Relaxed point defects in Sr7Nb6O21 (R-3)

Each is one defect in a periodic cell, named by the atoms that it adds and removes. Nearby atoms may have rearranged, and its site needn't be the most stable one. Unless it was free, the lattice is the bulk crystal's, which may come from another functional.

One interstitial He atom (HeNb18O63Sr21), relaxed in r2SCAN with the lattice free:
103
Lattice="-8.5211 -4.9149 -0.0008 0.0033 -9.8356 -0.0177 -0.0142 -3.2494 16.2264" pbc="T T T"
O -8.438 -9.846 0.006
O -5.622 -4.926 0.011
O -6.995 -7.404 0.089
O -1.302 -7.4 0.096
O -4.15 -2.485 0.107
Nb -5.677 -13.106 1.132
Nb -8.515 -8.197 1.144
Nb -2.826 -8.2 1.141
O -7.208 -13.954 2.13
O -5.855 -11.426 2.238
O -4.322 -9.109 2.154
O -1.49 -4.169 2.18
O -0.187 -1.59 2.223
O -2.997 -6.527 2.267
Sr -8.512 -11.496 2.427
Sr -2.83 -11.488 2.43
O -7.135 -8.922 2.409
O -1.454 -8.942 2.387
Sr -5.637 -6.591 2.385
O -4.303 -4.026 2.402
Nb -8.509 -14.766 3.488
Nb -5.673 -9.839 3.518
Nb -2.847 -4.921 3.526
O -7.023 -5.909 4.312
O -8.289 -13.122 4.543
O -4.292 -10.861 4.454
O -5.37 -8.186 4.506
O -1.424 -5.92 4.464
O -2.582 -3.275 4.547
O -1.466 -10.552 4.574
O -7.142 -10.516 4.617
O -4.287 -5.583 4.633
Sr -5.695 -13.152 4.879
Sr -8.522 -8.268 4.854
Sr -2.805 -8.216 4.885
Nb -8.518 -11.49 5.996
Nb -2.833 -11.5 5.996
Nb -5.658 -6.584 5.984
He -8.28 -6.103 5.994
O -6.888 -7.769 6.737
O -4.146 -12.587 6.772
O -3.182 -9.857 6.806
O -1.293 -7.632 6.824
O -6.117 -4.98 6.802
O -0.338 -4.943 6.812
O -6.987 -12.065 6.876
O -4.103 -7.076 6.855
O -1.365 -2.282 6.93
Sr -5.691 -9.889 7.399
Sr -2.817 -4.887 7.412
Sr -0.071 -9.662 7.631
Sr -5.652 -13.121 8.793
Sr -8.495 -8.189 8.776
Sr -2.944 -8.146 8.819
O -7.309 -15.863 9.414
O -2.519 -13.093 9.396
O -4.45 -10.953 9.416
O -7.3 -10.34 9.375
O -1.65 -10.281 9.425
O -5.417 -8.179 9.379
O -1.602 -6.051 9.415
O -4.461 -5.451 9.366
O -8.13 -13.09 9.479
Nb -2.847 -11.461 10.225
Nb -8.52 -11.435 10.239
Nb -5.705 -6.544 10.221
Sr -5.685 -9.806 11.333
Sr -2.852 -4.909 11.329
Sr -8.525 -14.735 11.376
O -1.301 -12.068 11.622
O -4.142 -7.178 11.598
O -5.867 -14.753 11.659
O -4.102 -12.469 11.716
O -6.971 -12.029 11.666
O -3.058 -9.86 11.709
O -6.95 -7.535 11.732
O -1.27 -7.548 11.738
O -0.204 -4.929 11.676
Nb -5.697 -13.086 12.686
Nb -2.863 -8.18 12.691
Nb -0.023 -3.257 12.701
O -7.237 -13.785 13.827
Sr -2.851 -11.461 13.778
Sr -5.688 -6.536 13.78
Sr -0.011 -6.536 13.782
O -1.55 -3.961 13.848
O -8.48 -16.395 13.922
O -5.609 -11.481 13.947
O -4.392 -8.854 13.861
O -2.818 -6.553 13.922
O -4.431 -14.003 14.019
O -7.263 -9.089 14.014
O -1.587 -9.082 14.027
Nb -8.521 -14.726 15.056
Nb -5.683 -9.81 15.064
Nb -2.845 -4.896 15.064
O -6.984 -15.52 16.069
O -4.16 -10.601 16.114
O -1.328 -5.717 16.088
Sr -5.694 -13.098 16.208
O -2.771 -13.091 16.209
Sr -2.857 -8.174 16.215
Sr -0.019 -3.266 16.216

One interstitial H atom (HNb18O63Sr21), relaxed in r2SCAN with the lattice free:
103
Lattice="-8.5373 -4.9251 0.0135 -0.0079 -9.8365 0.0175 -0.0117 -3.3076 16.1562" pbc="T T T"
O -7.183 -12.353 0.077
O -2.919 -9.901 0.072
O -4.335 -7.433 0.069
O -5.755 -4.982 0.059
O -0.094 -4.985 0.073
O -1.486 -2.507 0.061
Nb -5.684 -13.129 1.164
Nb -8.537 -8.213 1.173
Nb -2.839 -8.211 1.162
O -5.725 -11.408 2.229
O -1.263 -8.907 2.23
O -2.866 -6.495 2.235
O -4.106 -3.984 2.233
O -0.015 -1.566 2.213
O -6.981 -8.923 2.255
O -6.975 -14.009 2.425
Sr -2.851 -11.481 2.389
O -4.148 -9.092 2.413
Sr -5.684 -6.579 2.439
O -1.319 -4.119 2.442
Sr -8.531 -11.465 2.461
Nb -8.479 -14.739 3.498
Nb -5.669 -9.849 3.528
Nb -2.837 -4.921 3.519
O -7.248 -10.518 4.521
O -1.61 -10.481 4.473
O -4.437 -5.607 4.474
O -8.352 -13.098 4.58
O -4.398 -10.904 4.577
O -5.518 -8.199 4.579
O -7.255 -5.962 4.594
O -1.538 -5.944 4.572
O -2.747 -3.291 4.671
Sr -5.682 -13.119 4.924
Sr -8.487 -8.251 4.878
Sr -2.854 -8.157 4.863
Nb -2.715 -11.399 5.849
Nb -8.537 -11.505 6.013
Nb -5.682 -6.566 5.995
O -6.952 -12.031 6.841
O -3.188 -9.862 6.788
O -6.922 -7.664 6.844
O -1.251 -7.679 6.825
O -4.084 -7.08 6.799
O -5.975 -4.911 6.813
O -0.316 -4.921 6.804
O -1.203 -2.115 6.756
O -4.057 -12.513 7.007
Sr -8.502 -14.758 7.39
Sr -5.721 -9.852 7.365
Sr -2.831 -4.939 7.394
H -4.013 -11.96 7.825
Sr -8.505 -8.199 8.778
Sr -2.826 -8.237 8.765
Sr -5.826 -13.243 8.927
O -4.416 -11.084 9.249
O -5.327 -8.244 9.341
O -1.612 -6.054 9.331
O -2.435 -3.314 9.342
O -7.248 -15.852 9.35
O -8.261 -13.146 9.364
O -7.307 -10.398 9.38
O -1.6 -10.418 9.369
O -4.434 -5.483 9.389
Nb -2.835 -11.538 10.193
Nb -5.685 -6.618 10.175
Nb -0.044 -6.574 10.17
Sr -5.707 -9.905 11.266
Sr -0.021 -9.873 11.295
Sr -2.862 -4.966 11.297
O -4.203 -12.54 11.55
O -7.05 -7.64 11.526
O -7.072 -12.167 11.638
O -3.14 -9.913 11.618
O -1.359 -7.61 11.563
O -5.972 -14.841 11.664
O -1.398 -12.138 11.673
O -4.244 -7.231 11.667
O -0.282 -5.008 11.65
Nb -8.534 -8.244 12.646
Nb -2.855 -8.246 12.639
Nb -5.703 -13.161 12.654
Sr -8.549 -11.53 13.727
Sr -2.869 -11.515 13.729
Sr -5.7 -6.606 13.723
O -8.357 -16.44 13.843
O -4.298 -14.044 13.826
O -5.525 -11.521 13.832
O -7.141 -9.128 13.821
O -1.458 -9.14 13.808
O -2.675 -6.605 13.834
O -7.107 -13.83 13.984
O -4.25 -8.931 13.97
O -1.406 -3.996 13.959
Nb -5.707 -9.894 15.014
Nb -0.019 -9.888 15.012
Nb -2.854 -4.969 14.994
O -7.187 -10.767 16.048
O -1.502 -10.761 16.035
O -4.336 -5.832 16.035
Sr -8.541 -8.235 16.141
Sr -2.855 -8.237 16.148
Sr -5.703 -13.149 16.165

One interstitial N atom (NNb18O63Sr21), relaxed in r2SCAN with the lattice free:
103
Lattice="-8.5067 -4.9213 -0.031 0.0118 -9.863 -0.0304 0.0339 -3.2376 16.1477" pbc="T T T"
O -8.455 -9.833 -0.022
O -4.2 -7.367 0
Sr -8.462 -4.904 0.014
O -5.836 -5.091 0.116
Sr -2.664 -5.065 0.07
O -1.499 -2.53 0.083
O -1.246 -7.291 0.155
N -4.171 -11.421 0.609
Nb -5.347 -12.948 0.945
Nb -8.475 -8.179 1.159
Nb -2.792 -8.246 1.166
O -4.058 -3.993 2.208
O -7.025 -14.025 2.256
O -4.152 -9.129 2.264
O -1.319 -8.953 2.347
O -6.953 -8.907 2.258
O -2.904 -6.536 2.288
O -1.269 -4.259 2.326
O -0.05 -1.606 2.272
Sr -8.416 -11.505 2.396
Sr -5.618 -6.466 2.395
O -5.892 -11.527 2.481
Sr -2.679 -11.444 2.536
Nb -8.365 -14.691 3.498
Nb -5.643 -9.847 3.518
Nb -2.774 -4.914 3.56
O -8.209 -13.077 4.531
O -5.377 -8.143 4.505
O -7.116 -5.924 4.51
O -4.346 -5.508 4.495
O -2.559 -3.264 4.548
O -4.263 -10.807 4.562
O -1.417 -10.492 4.591
O -7.182 -10.369 4.6
O -1.478 -5.952 4.56
Sr -5.588 -13.068 4.811
Sr -2.774 -8.219 4.87
Sr -8.45 -8.148 4.883
Nb -8.458 -11.44 6.003
Nb -2.758 -11.447 6.012
Nb -5.609 -6.547 5.976
O -4.011 -12.588 6.784
O -6.863 -11.976 6.79
O -3.103 -9.832 6.849
O -6.852 -7.656 6.795
O -1.179 -7.669 6.824
O -4.011 -7.039 6.786
O -5.959 -4.901 6.77
O -0.323 -4.902 6.857
O -1.207 -2.153 6.872
Sr -8.446 -14.752 7.337
Sr -5.621 -9.829 7.372
Sr -2.792 -4.877 7.438
Sr -5.606 -13.127 8.723
Sr -8.459 -8.172 8.787
Sr -2.78 -8.176 8.786
O -7.193 -15.856 9.284
O -8.076 -13.102 9.308
O -7.222 -10.331 9.339
O -5.298 -8.172 9.312
O -2.44 -13.107 9.389
O -4.384 -10.964 9.369
O -1.541 -10.352 9.351
O -1.538 -6.034 9.38
O -4.39 -5.416 9.37
Nb -8.445 -11.484 10.131
Nb -5.641 -6.555 10.145
Nb -2.785 -11.455 10.176
Sr -8.456 -14.778 11.243
Sr -5.618 -9.786 11.289
Sr -2.811 -4.929 11.351
O -5.842 -14.737 11.598
O -1.276 -12.078 11.644
O -6.91 -12.043 11.597
O -3.005 -9.852 11.634
O -1.197 -7.629 11.583
O -6.975 -7.508 11.584
O -4.121 -7.188 11.588
O -0.19 -4.924 11.635
O -4.051 -12.483 11.665
Nb -5.619 -13.092 12.595
Nb -2.754 -8.154 12.637
Nb -0.035 -3.314 12.669
Sr -5.713 -6.561 13.618
O -2.513 -6.499 13.699
O -7.141 -13.751 13.811
Sr -2.777 -11.518 13.751
O -7.097 -9.061 13.825
O -4.258 -8.892 13.85
Sr 0.024 -6.5 13.771
O -8.355 -16.405 13.899
O -4.344 -14.047 13.919
O -5.497 -11.478 13.887
O -1.455 -9.121 13.91
O -1.401 -3.968 13.902
Nb -8.421 -14.745 14.965
Nb -5.599 -9.752 14.992
Nb -3.016 -5.019 15.204
O -4.2 -6.67 15.471
O -6.866 -15.478 16.041
O -2.527 -12.866 16.01
O -7.111 -10.679 16.05
Sr -5.713 -12.941 16.087

One interstitial Cl atom (ClNb18O63Sr21), relaxed in r2SCAN with the lattice free:
103
Lattice="-8.5057 -4.9832 -0.0388 -0.0202 -9.9317 -0.1121 -0.0393 -3.1265 16.2088" pbc="T T T"
O -6.99 -12.379 -0.089
Sr -5.685 -10.047 -0.053
O -1.351 -7.518 -0.079
O -7.016 -7.472 0.031
Sr -8.42 -4.981 -0.009
O -4.095 -2.62 0.116
Nb -2.818 -8.338 1.024
Nb -0.02 -3.33 1.144
Nb -5.47 -3.485 1.287
O -4.303 -5.169 1.515
O -7.023 -14.285 2.129
O -5.858 -11.549 2.136
O -4.263 -9.24 2.138
O -1.305 -9.211 2.081
O -1.595 -4.228 2.069
Sr -8.487 -11.598 2.345
Sr -2.768 -11.482 2.309
O -7.125 -9.123 2.285
O -2.716 -6.863 2.321
Sr -5.844 -6.805 2.399
O -0.096 -1.755 2.394
O -4.244 -3.389 2.915
Nb -3.079 -5.083 3.099
Nb -8.517 -14.89 3.443
Nb -5.63 -9.994 3.442
O -4.428 -5.786 4.349
O -8.285 -13.263 4.385
O -1.414 -6.008 4.393
O -4.262 -10.897 4.464
O -7.125 -10.665 4.518
O -1.594 -10.451 4.502
O -5.522 -8.326 4.477
O -7.182 -5.975 4.558
Sr -8.174 -8.265 4.844
Sr -2.85 -8.07 4.777
Sr -5.692 -13.07 4.856
Cl -2.422 -3.496 4.909
Nb -0.106 -6.471 5.914
Nb -5.596 -6.489 5.969
Nb -2.84 -11.233 6.085
O -1.29 -7.638 6.744
O -7.053 -12.115 6.764
O -3.308 -9.632 6.818
O -6.808 -7.65 6.809
O -4 -6.921 6.781
O -5.891 -4.855 6.79
O -0.32 -4.849 6.801
O -4.11 -12.371 6.851
O -1.239 -11.744 6.865
Sr -8.415 -14.619 7.334
Sr -5.778 -9.9 7.387
Sr -2.848 -4.768 7.538
Sr -5.685 -13.08 8.763
Sr -8.463 -8.06 8.752
Sr -2.874 -8.089 8.753
O -7.278 -15.84 9.269
O -7.294 -10.288 9.338
O -1.643 -10.246 9.339
O -8.162 -13.055 9.363
O -2.474 -13.042 9.354
O -4.463 -10.926 9.395
O -5.361 -8.083 9.37
O -1.62 -5.953 9.382
O -4.437 -5.321 9.402
Nb -8.525 -11.415 10.154
Nb -2.832 -11.4 10.164
Nb -5.682 -6.457 10.209
Sr -8.514 -14.727 11.248
Sr -5.703 -9.75 11.298
Sr -2.853 -4.8 11.352
O -5.903 -14.697 11.527
O -6.993 -11.998 11.62
O -1.319 -11.949 11.616
O -3.084 -9.754 11.606
O -4.15 -7.059 11.637
O -0.26 -4.762 11.611
O -4.1 -12.438 11.672
O -6.954 -7.441 11.664
O -1.28 -7.44 11.669
Nb -5.69 -13.081 12.605
Nb -2.845 -8.119 12.619
Nb -8.526 -8.135 12.65
Sr -8.498 -11.452 13.716
Sr -2.851 -11.41 13.715
O -7.179 -13.809 13.788
O -7.231 -9.179 13.811
O -4.317 -8.833 13.848
Sr -5.68 -6.483 13.801
O -8.356 -16.494 13.872
O -4.447 -14.091 13.879
O -5.575 -11.472 13.917
O -1.491 -9.1 13.854
O -2.717 -6.513 13.918
O -1.548 -3.851 13.85
Nb -8.462 -14.795 14.977
Nb -5.706 -9.762 15.012
Nb -2.842 -4.815 15.04
O -5.938 -7.984 15.908
O -2.925 -13.093 16.049
Sr -2.732 -8.15 15.959
O -8.525 -13.082 16.097
O -4.214 -10.549 16.111
O -1.334 -5.541 16.127

One interstitial B atom (BNb18O63Sr21), relaxed in r2SCAN with the lattice free:
103
Lattice="-8.5534 -4.9459 0.0137 -0.0252 -9.8482 -0.0084 -0.0423 -3.2689 16.1778" pbc="T T T"
O -7.26 -12.438 0.049
Sr -5.758 -9.866 0.02
Sr -2.878 -4.93 0.028
Sr -0.015 -0.011 0.004
O -2.944 -9.92 0.077
O -4.394 -7.499 0.063
O -5.779 -5.022 0.115
O -0.086 -4.999 0.083
O -1.53 -2.547 0.067
Nb -5.741 -13.159 1.141
Nb -2.882 -8.23 1.173
Nb -0.031 -3.294 1.155
O -5.79 -11.415 2.196
O -1.276 -8.891 2.229
O -2.932 -6.504 2.244
O -4.135 -3.967 2.248
O -0.054 -1.562 2.206
O -7.013 -8.924 2.267
O -7.014 -14.027 2.443
Sr -2.894 -11.509 2.352
O -4.173 -9.125 2.444
Sr -0.024 -6.549 2.434
O -1.344 -4.153 2.435
Sr -5.721 -6.599 2.459
Nb -8.533 -14.767 3.473
Nb -5.711 -9.877 3.52
Nb -2.87 -4.935 3.513
O -1.66 -10.485 4.442
O -7.31 -10.578 4.502
O -4.459 -5.612 4.516
O -8.406 -13.169 4.635
O -4.465 -10.968 4.595
O -5.573 -8.252 4.609
O -7.282 -6.032 4.577
O -1.578 -5.951 4.59
O -2.739 -3.292 4.652
Sr -5.743 -13.173 4.903
Sr -8.531 -8.29 4.858
Sr -2.905 -8.152 4.865
Nb -2.755 -11.405 5.775
Nb -8.552 -11.533 5.999
Nb -5.778 -6.596 6.007
O -1.229 -2.111 6.749
O -3.193 -9.884 6.774
O -1.323 -7.601 6.84
O -4.172 -7.13 6.808
O -6.087 -4.94 6.817
O -0.302 -4.919 6.787
O -6.979 -12.06 6.854
O -6.988 -7.695 6.884
O -4.006 -12.629 7.034
Sr -2.818 -5.081 7.223
Sr -5.748 -9.864 7.359
Sr -0.117 -9.828 7.357
B -3.654 -12.266 8.299
Sr -0.057 -3.294 8.744
Sr -2.845 -8.125 8.811
Sr -6.063 -13.398 8.941
O -2.718 -12.966 9.034
O -4.383 -11.316 8.99
O -7.329 -15.837 9.335
O -8.445 -13.115 9.349
O -1.616 -5.825 9.326
O -7.318 -10.425 9.429
O -5.352 -8.308 9.407
O -4.478 -5.553 9.398
O -1.739 -10.336 9.461
Nb -5.756 -6.663 10.206
Nb -0.111 -6.51 10.201
Nb -2.88 -11.381 10.495
Sr -8.586 -14.732 11.333
Sr -2.971 -4.967 11.32
O -4.355 -12.483 11.446
Sr -5.896 -9.87 11.419
O -7.173 -7.62 11.51
O -1.567 -7.576 11.457
O -6.045 -14.813 11.627
O -1.545 -12.225 11.6
O -7.259 -12.224 11.664
O -3.291 -9.915 11.701
O -4.41 -7.194 11.74
O -0.326 -5.028 11.712
Nb -5.794 -13.149 12.67
Nb -2.946 -8.158 12.71
Nb -0.055 -3.301 12.703
O -8.527 -16.39 13.782
O -4.34 -13.957 13.794
O -5.628 -11.461 13.784
O -1.49 -9.033 13.804
Sr -5.812 -6.555 13.769
Sr -0.086 -6.587 13.77
O -2.744 -6.525 13.821
Sr -2.957 -11.494 13.885
O -7.179 -9.04 13.86
O -7.152 -13.852 14.007
O -4.294 -8.896 14.043
O -1.445 -3.959 14.012
Nb -0.101 -9.856 15.008
Nb -2.92 -4.921 15.025
Nb -5.776 -9.872 15.051
O -1.603 -10.703 16.036
O -4.429 -5.798 16.039
O -7.28 -10.748 16.052

One interstitial C atom (CNb18O63Sr21), relaxed in r2SCAN with the lattice free:
103
Lattice="-8.5389 -4.9318 -0.0033 -0.0092 -9.8476 -0.0075 -0.0039 -3.2702 16.1818" pbc="T T T"
Sr -5.814 -9.861 0.009
O -1.362 -7.387 0.03
O -4.236 -2.477 0.03
O -8.47 -9.922 0.078
O -4.318 -7.157 0.09
O -2.235 -10.217 0.489
Nb -5.686 -13.114 1.138
Nb -2.848 -8.236 1.129
Nb -0.035 -3.242 1.14
O -7.13 -14.047 2.244
O -5.882 -11.433 2.221
O -3.023 -6.446 2.22
O -0.206 -1.561 2.169
O -4.249 -9.123 2.343
O -7.074 -8.878 2.298
O -1.413 -4.161 2.291
O -4.262 -3.991 2.318
Sr -5.673 -6.568 2.406
Sr -0.015 -6.544 2.403
Sr -2.889 -11.543 2.5
O -1.376 -8.738 2.49
Nb -5.697 -9.835 3.528
Nb -0.024 -9.798 3.519
Nb -2.85 -4.967 3.529
O -4.418 -10.908 4.521
O -7.288 -10.507 4.516
O -1.556 -10.543 4.529
O -7.222 -5.998 4.458
O -1.53 -5.987 4.499
O -4.406 -5.596 4.537
O -8.261 -13.18 4.616
O -5.509 -8.217 4.569
O -2.662 -3.3 4.561
Sr -2.854 -8.225 4.849
Sr -5.69 -13.144 4.877
Sr -0.013 -3.274 4.863
Nb -8.529 -11.484 5.994
Nb -2.856 -11.509 5.998
Nb -5.72 -6.568 5.981
O -4.106 -12.617 6.818
O -6.949 -11.978 6.826
O -3.212 -9.857 6.773
O -6.975 -7.67 6.801
O -1.26 -7.665 6.798
O -4.14 -7.092 6.808
O -6.08 -4.926 6.778
O -0.38 -4.92 6.79
O -1.274 -2.173 6.831
Sr -5.701 -9.824 7.373
Sr -0.026 -9.838 7.372
Sr -2.862 -4.935 7.402
Sr -5.705 -13.119 8.765
Sr -2.865 -8.197 8.757
Sr -0.025 -3.288 8.767
O -7.328 -15.908 9.314
O -4.447 -10.941 9.329
O -7.303 -10.369 9.341
O -1.622 -10.361 9.325
O -5.37 -8.196 9.328
O -4.473 -5.442 9.346
O -8.18 -13.123 9.364
O -2.523 -13.115 9.368
O -1.595 -6.04 9.363
Nb -5.733 -6.566 10.136
Nb -8.539 -11.486 10.168
Nb -2.872 -11.466 10.152
Sr -5.694 -9.83 11.277
Sr -0.035 -9.835 11.264
Sr -2.883 -4.909 11.306
O -5.994 -14.728 11.544
O -4.161 -12.441 11.621
O -1.321 -12.081 11.621
O -3.034 -9.828 11.601
O -6.978 -7.54 11.621
O -1.284 -7.549 11.633
O -4.192 -7.174 11.583
O -0.219 -4.904 11.601
O -7.015 -12.031 11.661
Nb -5.712 -13.151 12.621
Nb -2.874 -8.144 12.617
Nb -0.016 -3.28 12.621
O -4.392 -14.192 13.715
Sr -2.826 -11.432 13.665
Sr -5.692 -6.565 13.728
Sr -0.058 -6.533 13.74
O -4.324 -8.923 13.839
O -2.802 -6.565 13.81
O -8.422 -16.402 13.88
O -7.184 -13.79 13.864
O -7.172 -9.105 13.866
O -1.515 -9.051 13.942
O -1.407 -3.996 13.869
O -5.511 -11.535 13.964
Nb -5.668 -9.856 15.006
Nb -0.025 -9.826 15.017
Nb -2.869 -4.847 15.038
C -3.255 -12.85 15.842
O -1.388 -5.981 16.006
O -7.085 -15.576 16.109
Sr -8.403 -8.157 16.115
O -5.74 -8.126 16.107
O -7.129 -10.65 16.161
Sr -2.864 -8.182 16.164
